Relaxed structures from a DFT study of the gas-phase ligand exchange RuF5 + AlH3 → RuHF4 + AlH2F

They can include metastable forms and fragments. Learned potentials proposed many of the starting structures.

A free molecule (4 F, 1 H and 1 Ru atoms, quartet), relaxed in ωB97X-D3(BJ):
6
pbc="F F F"
Ru -0.166 -0.026 -0.08
F 0.113 1.278 -1.334
F -0.995 1.198 0.999
F -0.638 -1.36 1.081
F 0.472 -1.279 -1.251
H 1.214 0.189 0.584

The products' complex (1 Al, 5 F, 3 H and 1 Ru atoms, quartet), relaxed in ωB97X-D3(BJ):
10
pbc="F F F"
Ru 0.972 -1.225 0.081
F 0.831 0.846 0.213
F -1.012 -0.749 0.11
F 2.78 -1.194 0.229
F 0.613 -3.014 0.098
F -1.43 1.298 1.874
Al -0.948 1.067 0.31
H -1.869 1.454 -1.012
H 0.986 -1.121 -1.445
H -0.923 2.637 -0.458
